Relaxed surfaces of WRuP (Pnma)

Miller indices refer to the conventional cell with roughly a = 6.0 Å, b = 3.9 Å, c = 6.9 Å. A slab's termination, or an adsorbate's site, needn't be the most stable one. Unless it was free, the lattice is the bulk crystal's, which may come from another functional.

A (112) slab (20 P, 20 Ru and 20 W atoms), relaxed in r2SCAN:
60
Lattice="7.0968 0 0 -2.8245 9.543 0 0 0 25.5148" pbc="T T F"
P 4.62 2.483 7.386
Ru -1.164 4.466 7.442
P 0.283 0.196 7.536
W 2.392 1.913 8.018
Ru 3.689 7.562 7.969
Ru -0.556 8.69 8.037
W 1.055 6.454 8.195
W 4.74 0.043 8.269
P 1.184 4.032 8.262
P -1.409 6.514 8.279
Ru -0.307 2.169 8.468
W 3.643 4.65 8.476
Ru 4.449 2.352 9.829
P 2.791 0.382 9.879
P 2.467 7.51 9.894
W -2.467 9.293 10.044
W -0.684 4.513 10.103
Ru 4.433 6.492 10.378
W -0.086 7.278 10.407
W 1.736 2.489 10.509
Ru 1.934 5.252 10.456
P 6.392 1.713 10.853
Ru 1.933 9.401 10.925
P 3.87 4.157 11.077
Ru 2.294 0.119 12.146
P 0.417 5.361 12.239
P -2.128 7.842 12.223
W 2.573 7.058 12.529
Ru -0.173 3.073 12.561
W 4.196 2.155 12.69
W 5.037 5.168 12.824
W 6.66 0.264 12.986
Ru 2.31 4.249 12.953
P 1.72 1.961 13.276
P 1.44 9.024 13.292
Ru -0.158 7.203 13.369
P 5.363 3.165 14.438
Ru 4.476 7.464 14.59
P 2.841 5.609 14.661
W 0.401 4.833 15.005
W 2.222 0.044 15.108
Ru 4.8 0.83 15.137
Ru 0.202 2.07 15.059
W 2.82 2.81 15.412
W 1.778 7.573 15.47
P -0.655 6.94 15.635
P 3.941 9.356 15.621
Ru 4.784 4.971 15.686
W 5.59 2.672 17.038
Ru 2.444 5.153 17.046
P 3.545 0.808 17.235
W 4.493 7.28 17.246
W 1.081 0.869 17.32
P 0.953 3.29 17.253
W -0.256 5.409 17.497
Ru -0.132 8.176 17.478
Ru 2.719 9.303 17.546
P 1.853 7.126 17.979
Ru 3.3 2.856 18.073
P 4.613 4.839 18.129

A (210) slab (20 P, 20 Ru and 20 W atoms), relaxed in r2SCAN:
60
Lattice="6.9773 0 0 0 9.7901 0 0 0 25.3817" pbc="T T F"
P 0.769 0.075 7.406
P 2.719 4.97 7.406
W 2.255 2.427 7.892
Ru 0.437 4.675 7.871
W 1.234 7.322 7.892
Ru 3.052 9.57 7.871
Ru 6.634 2.088 8.043
Ru 3.832 6.983 8.043
P 4.481 1.57 8.431
P 5.985 6.465 8.431
W 4.728 4.107 8.476
W 5.738 9.002 8.476
W 1.197 0.657 9.836
P 0.729 3.299 9.767
W 2.291 5.553 9.836
P 2.759 8.194 9.767
Ru 2.942 2.795 10.274
Ru 0.547 7.69 10.274
Ru 4.017 0.292 10.37
Ru 6.449 5.187 10.37
W 5.759 2.392 10.735
W 4.707 7.287 10.735
P 4.292 4.748 10.94
P 6.174 9.643 10.94
P 2.666 1.429 12.116
P 0.822 6.325 12.116
W 1.164 3.79 12.225
W 2.325 8.685 12.225
Ru 0.501 1.029 12.634
Ru 2.988 5.924 12.634
Ru 3.989 3.368 12.747
Ru 6.477 8.263 12.747
W 4.652 0.606 13.157
W 5.814 5.501 13.157
P 6.155 2.967 13.266
P 4.311 7.862 13.266
P 2.685 4.543 14.442
P 0.804 9.438 14.442
W 2.27 2.004 14.647
W 1.219 6.899 14.647
Ru 0.528 4.104 15.012
Ru 2.961 8.999 15.012
Ru 6.43 1.601 15.108
Ru 4.036 6.496 15.108
W 4.686 3.739 15.545
W 5.78 8.634 15.545
P 4.218 1.097 15.615
P 6.248 5.992 15.615
W 1.239 0.289 16.906
W 2.25 5.184 16.906
P 0.992 2.826 16.951
P 2.497 7.721 16.951
Ru 3.145 2.308 17.339
Ru 0.343 7.203 17.339
W 5.743 1.969 17.49
Ru 6.54 4.616 17.511
W 4.723 6.864 17.49
Ru 3.926 9.511 17.511
P 4.258 4.321 17.975
P 6.208 9.216 17.975

A (211) slab (20 P, 20 Ru and 20 W atoms), relaxed in r2SCAN:
60
Lattice="7.9901 0 0 -3.7947 9.0247 0 0 0 25.4721" pbc="T T F"
P 0.742 1.176 7.097
Ru 6.443 0.98 7.618
P 1.205 4.982 7.826
P 5.273 4.867 8.123
Ru -0.769 6.019 8.172
W 3.976 7.956 8.18
Ru -1.477 8.841 8.221
P 4.246 1.023 8.261
W 2.074 2.625 8.512
W -0.45 3.162 8.486
W 1.3 7.775 8.775
Ru 3.17 5.294 8.983
Ru 4.844 2.963 9.49
P -0.78 7.234 10.128
W 6.421 0.723 10.15
W 0.599 4.847 10.341
P 3.261 7.167 10.369
Ru -2.85 8.445 10.39
W 5.603 5.539 10.52
W 3.464 0.729 10.656
Ru 0.918 2.074 10.683
P 2.854 3.372 10.794
P -1.246 3.267 10.852
Ru 1.199 7.484 11.407
Ru 3.003 5.468 11.84
W 4.544 3.109 12.369
P 1.164 0.65 12.467
P 5.171 0.607 12.475
W -1.366 7.432 12.635
Ru 7.041 1.855 12.689
Ru -0.948 4.607 12.783
W 3.664 8.056 12.837
P 4.929 5.813 13.005
P 0.922 5.855 12.998
W 1.549 3.353 13.103
Ru 3.09 0.995 13.632
Ru 1.099 8.004 14.065
P -0.651 3.196 14.62
P 3.239 3.091 14.678
Ru 5.174 4.389 14.789
W 2.629 5.734 14.816
W 0.49 0.924 14.953
W 5.493 1.615 15.131
Ru -2.842 7.042 15.082
P -0.963 8.321 15.103
W -0.328 5.74 15.322
P 3.078 8.253 15.344
Ru 1.249 3.5 15.982
Ru 2.923 1.169 16.489
W 0.999 7.713 16.697
W 6.543 3.301 16.986
W 4.019 3.837 16.96
P 1.847 5.44 17.211
Ru 6.862 0.444 17.3
P 0.82 1.595 17.349
Ru 3.775 6.647 17.251
W -1.677 7.532 17.292
P 4.888 1.48 17.646
Ru -0.35 5.483 17.854
P 5.351 5.286 18.375

A (111) slab (16 P, 16 Ru and 16 W atoms), relaxed in r2SCAN:
48
Lattice="7.0968 0 0 2.1362 7.6993 0 0 0 26.3077" pbc="T T F"
Ru 1.511 3.778 7.477
P 6.018 0.955 7.757
Ru 3.754 1.731 7.895
W 6.059 3.332 8.05
P 3.749 3.998 8.215
P 4.62 7.485 8.432
W 1.117 1.834 8.862
P 7.393 5.258 8.951
W 2.175 7.029 9.146
Ru 6.77 7.511 9.627
W 5.029 5.444 9.811
Ru 2.254 4.397 10.011
W 4.225 2.418 10.36
Ru 6.782 3.315 10.474
Ru 2.211 0.215 10.812
W 6.67 0.709 11.349
P 1.705 2.406 11.354
P 2.879 6.107 11.41
W 7.473 5.643 11.771
P 4.21 0.047 11.968
P 5.331 3.893 12.164
Ru 4.813 6.003 12.673
W 2.888 3.893 12.755
Ru 7.289 3.103 13.133
Ru 4.768 1.844 13.175
W 2.073 1.054 13.553
Ru 2.284 6.643 13.635
P 6.726 1.054 14.144
P 7.847 4.9 14.34
W 6.72 7.003 14.537
P 4.218 6.539 14.898
P 3.255 2.541 14.954
W 5.387 4.238 14.959
Ru 2.749 4.731 15.496
Ru 5.275 1.631 15.833
W 0.736 2.528 15.947
Ru 2.707 0.55 16.296
W 2.068 7.202 16.497
Ru 7.424 5.135 16.681
W 4.922 5.617 17.162
W 3.843 3.112 17.446
P 6.8 7.388 17.357
P 2.477 5.161 17.875
P 1.211 0.949 18.093
W 5.999 1.614 18.257
Ru 1.207 3.216 18.412
P 6.04 3.991 18.551
Ru 3.449 1.168 18.831

A (212) slab (24 P, 24 Ru and 24 W atoms), relaxed in r2SCAN:
72
Lattice="9.159 0 0 3.8438 9.0039 0 0 0 26.5112" pbc="T T F"
P 11.959 7.616 7.417
W 0.426 0.828 7.763
P 1.975 2.83 7.881
Ru 7.148 0.684 7.984
Ru 4.948 7.369 8.132
W 2.952 5.048 8.259
P 5.351 5.07 8.349
Ru 2.92 0.471 8.567
Ru 10.215 7 8.722
W 4.265 2.636 9.012
P 8.042 2.451 9.245
P 8.927 8.944 9.163
W 7.448 6.868 9.367
W 9.535 4.622 9.567
Ru 1.029 1.943 9.947
Ru 6.766 4.218 9.948
W 12.291 8.563 10.006
P 5.493 8.457 10.218
P 11.453 6.182 10.422
Ru 6.319 1.486 10.535
W 4.656 6.023 10.564
Ru 2.826 3.831 10.699
W 3.58 1.157 11.241
W 9.417 7.889 11.31
P 4.997 3.376 11.363
P 8.062 5.672 11.371
Ru 6.655 7.508 11.935
W 8.353 2.924 11.959
Ru 10.129 5.21 12.095
P 7.555 0.526 12.246
P 1.55 2.824 12.285
W 0.796 0.418 12.462
Ru 11.986 7.2 12.505
Ru 6.352 4.848 12.601
W 3.549 4.607 13.247
W 5.61 2.128 13.264
P 4.919 6.769 13.251
P 8.084 8.97 13.261
Ru 2.807 1.887 13.91
W 8.363 6.317 14.049
Ru 10.176 8.539 14.006
P 7.609 3.911 14.226
P 10.763 6.208 14.265
Ru 8.189 1.524 14.416
W 9.965 3.811 14.552
Ru 6.348 8.231 14.576
P 1.097 1.063 15.14
P 4.162 3.359 15.148
W 3.585 7.85 15.201
W 5.579 5.577 15.27
Ru 6.333 2.904 15.812
W 4.503 0.712 15.947
Ru 2.84 5.249 15.976
P 6.865 0.552 16.089
P 7.51 7.282 16.293
W 9.871 7.176 16.505
Ru 2.393 2.517 16.564
Ru 8.13 4.792 16.565
W 8.783 2.113 16.944
W 5.554 8.871 17.144
P 10.276 4.284 17.266
P 4.076 6.795 17.349
W 4.894 4.099 17.499
Ru 11.947 8.738 17.789
Ru 6.239 6.264 17.944
P 3.808 1.665 18.162
W 6.207 1.686 18.252
Ru 8.055 8.369 18.379
Ru 11.17 6.05 18.527
P 7.184 3.904 18.63
W 8.733 5.907 18.748
P 10.203 8.122 19.094

A (122) slab (28 P, 28 Ru and 28 W atoms), relaxed in r2SCAN:
84
Lattice="7.9901 0 0 -1.8973 12.3442 0 0 0 26.1355" pbc="T T F"
P 2.497 10.813 7.219
P 4.365 3.496 7.411
P 0.329 3.388 7.535
Ru 4.797 10.482 8.014
W 2.418 4.699 8.233
Ru 0.853 9.525 8.22
W 3.319 8.583 8.323
Ru 0.95 1.017 8.549
Ru 5.218 0.159 8.562
W -0.554 5.426 8.707
P 1.158 7.139 8.703
W 6.333 2.618 8.764
P 5.165 7.009 8.871
P -1.166 10.298 9.029
W 3.36 2.39 9.314
W 1.035 11.802 9.333
Ru 4.808 4.776 9.401
Ru -0.848 7.984 9.702
Ru 0.846 3.402 9.844
W 5.459 12.107 10.083
Ru 2.979 6.624 10.156
W 4.578 9.14 10.367
P 5.111 1.289 10.616
P 1.21 1.367 10.746
P 6.635 4.348 10.739
W 1.69 8.996 10.742
P 2.719 4.428 10.775
W 0.497 5.89 11.086
Ru 3.068 11.382 11.073
Ru 6.987 2.222 11.449
Ru -0.964 10.141 11.39
W 5.495 6.425 11.59
Ru 3.11 0.927 11.792
W 4.479 3.416 11.941
P -0.709 7.954 12.11
P 3.311 7.877 12.247
P 0.936 11.029 12.226
P 4.93 10.997 12.332
W 1.529 3.22 12.639
W 0.566 0.239 12.792
Ru 3.025 5.665 12.817
Ru 6.967 4.455 13.061
Ru 5.219 8.826 13.074
W 5.527 0.698 13.344
Ru 1.171 7.616 13.318
W 2.666 10.061 13.496
P 7.256 2.283 13.803
P 3.26 2.252 13.909
P 0.885 5.404 13.888
P 4.904 5.326 14.026
W -0.284 9.865 14.194
Ru 2.982 0.01 14.344
W 6.691 6.856 14.545
Ru 5.159 3.14 14.745
Ru 5.199 11.059 14.687
W 3.698 7.391 15.049
Ru 1.128 1.899 15.063
W 2.505 4.285 15.394
P 1.476 8.853 15.361
P 5.551 8.932 15.397
P 2.985 11.914 15.39
P -0.916 11.991 15.519
W -0.383 4.141 15.769
Ru 1.217 6.657 15.979
W 6.727 1.173 16.052
Ru 3.35 9.878 16.292
Ru 5.044 5.296 16.434
Ru -0.613 8.505 16.735
W 3.16 1.478 16.802
W 0.835 10.891 16.822
P 5.361 2.983 17.106
P 7.02 6.272 17.264
P 3.037 6.142 17.433
W 4.75 7.854 17.428
W 5.852 10.662 17.372
Ru 0.875 0.778 17.573
Ru 3.245 12.264 17.587
W 0.876 4.698 17.813
Ru 3.342 3.756 17.916
W 1.777 8.582 17.903
Ru 7.388 2.799 18.121
P 3.866 9.893 18.601
P -0.17 9.785 18.725
P 1.699 2.468 18.916

A (113) slab (24 P, 24 Ru and 24 W atoms), relaxed in r2SCAN with the first 28 atoms held:
72
Lattice="7.0968 0 0 -0.6883 12.0022 0 0 0 25.9207" pbc="T T F"
Ru 1.947 5.301 10.981
W 6.002 7.906 11.194
W 3.522 9.878 11.155
P 0.374 1.089 11.321
P 3.554 7.103 11.312
Ru 6.254 10.713 11.402
Ru 1.603 11.884 11.796
P 4.99 3.492 11.885
P 1.074 9.506 11.876
W 5.023 0.716 12.043
W 2.543 2.689 12.004
Ru 6.598 5.294 12.216
Ru 6.908 2.652 12.873
W 1.385 7.23 13.047
W 3.866 5.257 13.086
P 1.418 4.454 13.205
P 4.646 10.442 13.214
Ru 4.117 8.064 13.294
Ru 6.563 9.235 13.688
P 2.854 0.843 13.778
P 6.035 6.857 13.768
W 0.407 0.04 13.896
W 2.199 10.07 13.935
Ru 4.462 2.645 14.109
Ru 4.771 0.003 14.766
W 6.346 4.581 14.94
W 1.73 2.608 14.978
P 6.379 1.805 15.097
P 1.379 0.365 7.551
P 5.721 2.684 7.623
W 3.821 1.12 7.746
Ru 3.814 4.095 7.711
P 4.689 6.287 7.728
W 1.072 2.956 7.761
Ru 6.646 5.124 8.048
P 2.007 8.776 8.121
W 2.032 5.999 8.393
W -0.266 7.893 8.397
Ru 3.763 10.677 8.359
Ru 4.012 7.989 9.044
W 6.492 0.686 9.107
P 5.666 9.808 9.309
W 0.964 10.631 9.312
P 2.548 3.703 9.539
Ru 2.067 1.344 9.607
Ru 4.488 2.529 9.879
P 3.986 0.067 10.044
W -0.042 3.339 10.032
P -0.021 6.113 10.046
W 4.679 5.33 10.098
Ru 1.633 7.952 10.342
P 2.455 7.839 15.08
Ru 1.91 5.416 15.249
P 3.878 4.274 15.518
Ru 4.388 6.714 15.577
W 4.659 9.351 15.652
P 0.207 10.173 15.692
W 0.016 7.387 15.828
Ru 1.731 11.993 16.025
W 4.397 1.917 16.715
Ru 2.022 9.278 16.709
W 6.059 11.98 16.757
P 3.733 11.202 17.027
Ru 6.853 2.765 17.08
Ru 2.617 3.815 17.349
P 0.565 4.982 17.285
P 1.72 1.627 17.384
W 5.26 5.071 17.385
W 2.43 6.661 17.552
Ru 6.099 9.352 17.605
P 4.648 7.449 17.933
Ru 0.089 7.087 18.27

A (103) slab (20 P, 20 Ru and 20 W atoms), relaxed in r2SCAN:
60
Lattice="3.8936 0 0 0 19.1188 0 0 0 25.9939" pbc="T T F"
P 0.973 15.215 7.486
Ru 2.92 6.049 8.111
P 2.92 8.481 8.341
Ru 2.92 15.328 8.644
P 0.973 5.033 8.651
Ru 0.973 17.366 8.685
W 2.92 3.35 8.862
W 0.973 10.081 8.936
W 0.973 13.219 8.945
W 2.92 0.382 9.017
P 0.973 1.863 9.055
Ru 0.973 7.443 9.453
Ru 2.92 11.796 9.827
P 2.92 17.234 9.902
P 2.92 14.002 10.495
Ru 0.973 3.708 10.616
W 2.92 5.865 10.697
W 2.92 8.996 10.769
W 0.973 15.605 10.767
W 0.973 19.098 10.868
Ru 2.92 1.88 11.234
P 0.973 10.638 11.163
Ru 0.973 12.859 11.557
P 0.973 7.215 11.681
P 2.92 3.935 12.152
Ru 2.92 17.243 12.172
P 2.92 0.348 12.913
Ru 0.973 9.22 12.884
W 2.92 11.36 12.894
W 2.92 14.447 12.891
W 0.973 2.125 13.102
W 0.973 5.212 13.1
Ru 2.92 7.353 13.11
P 0.973 16.224 13.08
P 0.973 12.637 13.842
Ru 0.973 18.449 13.822
P 2.92 9.357 14.313
Ru 2.92 3.714 14.436
P 2.92 5.935 14.831
Ru 0.973 14.692 14.76
W 2.92 16.593 15.126
W 2.92 0.968 15.227
W 0.973 7.577 15.225
W 0.973 10.707 15.297
Ru 2.92 12.864 15.378
P 0.973 2.571 15.499
P 0.973 18.458 16.091
Ru 0.973 4.777 16.167
Ru 2.92 9.13 16.541
P 2.92 14.709 16.938
W 2.92 3.354 17.049
W 0.973 16.19 16.976
W 2.92 6.491 17.058
W 0.973 13.223 17.132
P 2.92 11.539 17.343
Ru 2.92 18.325 17.309
Ru 0.973 1.245 17.35
P 0.973 8.091 17.653
Ru 0.973 10.523 17.883
P 2.92 1.358 18.508

A (113) slab (24 P, 24 Ru and 24 W atoms), relaxed in r2SCAN with the first 30 atoms held:
72
Lattice="7.0968 0 0 -0.6883 12.0022 0 0 0 26.2518" pbc="T T F"
Ru 6.908 2.652 10.981
W 3.866 5.257 11.194
W 1.385 7.23 11.155
P 1.418 4.454 11.312
P 4.646 10.442 11.321
Ru 4.117 8.064 11.402
Ru 6.563 9.235 11.796
P 2.854 0.843 11.885
P 6.035 6.857 11.876
W 0.407 0.04 12.004
W 2.199 10.07 12.043
Ru 4.462 2.645 12.216
Ru 4.771 0.003 12.873
W 6.346 4.581 13.047
W 1.73 2.608 13.086
P 6.379 1.805 13.205
P 2.51 7.794 13.214
Ru 1.981 5.416 13.294
Ru 4.427 6.586 13.688
P 3.898 4.209 13.768
P 0.03 10.197 13.778
W 0.062 7.421 13.935
W 4.679 9.394 13.896
Ru 1.637 11.999 14.109
Ru 1.947 9.357 14.766
W 4.21 1.932 14.94
W 6.002 11.962 14.978
P 0.374 5.145 15.106
P 3.554 11.159 15.097
Ru -0.155 2.767 15.186
Ru 1.759 1.596 7.732
P 2.602 3.728 7.723
P 3.685 0.063 7.858
W 6.137 0.379 7.851
Ru 4.533 2.506 8.035
P -0.22 6.055 8.09
W -0.086 3.39 8.422
W 4.6 5.316 8.51
Ru 1.353 7.969 8.466
Ru 1.878 5.41 9.044
P 3.455 7.364 9.234
W 3.612 9.947 9.281
W 5.933 7.921 9.473
Ru 6.241 10.615 9.464
P 0.499 1.044 9.585
Ru 1.705 11.89 9.901
W 5.001 0.705 10.049
P 4.961 3.427 10.05
P 1.115 9.55 9.98
W 2.545 2.728 10.093
Ru 6.601 5.281 10.366
P 1.735 1.615 15.511
Ru 2.329 4.023 15.574
P 4.977 7.54 15.724
W 2.445 6.873 15.777
W 5.019 4.688 15.883
Ru -0.461 9.343 16.017
Ru -0.208 6.649 16.605
W 1.564 11.349 16.743
W 3.806 9.299 16.83
Ru 4.759 0.094 17.072
P 5.512 2.349 17.112
P 1.448 8.925 17.255
Ru 0.41 1.24 17.379
W 3.029 2.197 17.418
P 6.032 11.012 17.382
W 0.535 4.061 17.571
P 2.91 4.588 17.848
Ru 4.363 6.406 17.819
W 1.858 6.817 18.192
Ru 5.089 3.997 18.523
P 6.626 5.864 18.885

A (310) slab (24 P, 24 Ru and 24 W atoms), relaxed in r2SCAN:
72
Lattice="6.9773 0 0 0 13.1014 0 0 0 26.2272" pbc="T T F"
P 2.846 0.897 7.646
Ru 0.504 0.706 8.098
P 0.782 9.342 8.299
W 2.238 11.69 8.352
Ru 6.553 11.363 8.577
W 4.897 0.311 8.761
Ru 3.012 9.039 8.839
P 4.421 10.862 8.935
P 2.699 4.609 9.176
W 1.231 6.954 9.234
Ru 3.865 6.643 9.463
W 5.756 8.656 9.53
W 2.214 2.143 9.706
Ru 0.456 4.302 9.712
P 6.003 6.168 9.876
P 0.709 12.867 10.102
Ru 6.384 1.903 10.201
W 4.722 3.973 10.385
W 1.202 10.401 10.588
Ru 2.964 12.572 10.67
P 4.248 1.54 10.929
P 2.737 8.13 10.963
Ru 4 10.113 11.173
W 5.718 12.228 11.212
W 2.297 5.591 11.484
Ru 0.553 7.78 11.551
P 0.803 3.318 11.776
P 6.164 9.794 11.802
Ru 6.462 5.33 12.033
W 4.69 7.45 12.068
W 1.17 0.86 12.27
Ru 2.972 2.96 12.387
P 4.307 5.018 12.677
P 2.699 11.549 12.692
W 5.785 2.664 12.927
Ru 4.01 0.483 12.968
W 2.296 9.094 13.3
Ru 0.521 11.274 13.259
P 6.188 0.209 13.535
P 0.819 6.74 13.55
Ru 6.461 8.797 13.84
W 4.659 10.898 13.957
W 1.201 4.308 14.159
Ru 2.973 6.428 14.195
P 2.675 1.964 14.425
P 4.292 8.44 14.452
Ru 4.041 3.978 14.677
W 5.785 6.167 14.743
W 2.23 12.631 15.016
Ru 0.511 1.645 15.054
P 6.226 3.628 15.265
P 0.759 10.218 15.298
W 4.691 1.357 15.639
Ru 6.453 12.287 15.558
W 1.233 7.784 15.843
Ru 2.895 9.854 16.026
P 4.198 11.992 16.125
P 2.515 5.59 16.351
Ru 3.945 7.455 16.515
W 5.702 9.615 16.521
W 2.267 3.101 16.697
Ru 0.377 5.115 16.764
W 4.72 4.804 16.994
P 6.188 7.148 17.051
P 0.933 0.896 17.292
Ru 6.501 2.718 17.388
W 1.409 11.446 17.466
Ru 3.065 0.395 17.651
W 5.726 0.068 17.875
P 4.271 2.415 17.928
Ru 3.993 11.052 18.129
P 6.335 10.861 18.581

A (201) slab (16 P, 16 Ru and 16 W atoms), relaxed in r2SCAN:
48
Lattice="3.8936 0 0 0 15.1636 0 0 0 25.048" pbc="T T F"
P 2.92 5.483 7.517
W 2.92 0.736 7.849
Ru 2.92 13.187 8.034
W 2.92 7.807 8.053
Ru 0.973 9.444 8.145
P 2.92 10.83 8.077
P 0.973 2.214 8.392
Ru 2.92 3.455 8.753
Ru 0.973 14.822 8.867
W 0.973 5.464 9.087
W 0.973 12.001 9.368
P 0.973 7.767 9.632
W 2.92 9.611 10.235
P 2.92 13.828 10.166
W 2.92 1.099 10.434
Ru 0.973 3.059 10.646
Ru 2.92 6.831 10.706
P 2.92 4.538 10.835
P 0.973 10.644 11.488
Ru 2.92 12.059 11.586
W 0.973 14.102 11.625
Ru 0.973 8.368 11.821
P 0.973 1.333 12.114
W 0.973 5.485 12.218
W 2.92 3.258 12.83
P 2.92 7.409 12.934
Ru 2.92 0.375 13.227
W 2.92 9.804 13.423
Ru 0.973 11.848 13.462
P 2.92 13.262 13.56
P 0.973 4.205 14.213
Ru 0.973 1.912 14.342
Ru 2.92 5.684 14.402
W 0.973 7.643 14.614
W 0.973 14.296 14.813
P 0.973 10.078 14.882
P 2.92 0.976 15.416
W 2.92 11.905 15.68
W 2.92 3.279 15.961
Ru 2.92 9.084 16.181
Ru 0.973 5.288 16.295
P 2.92 6.529 16.656
Ru 2.92 14.462 16.903
W 0.973 0.936 16.995
Ru 0.973 10.719 17.014
P 0.973 13.076 16.971
W 0.973 8.007 17.199
P 0.973 3.26 17.531
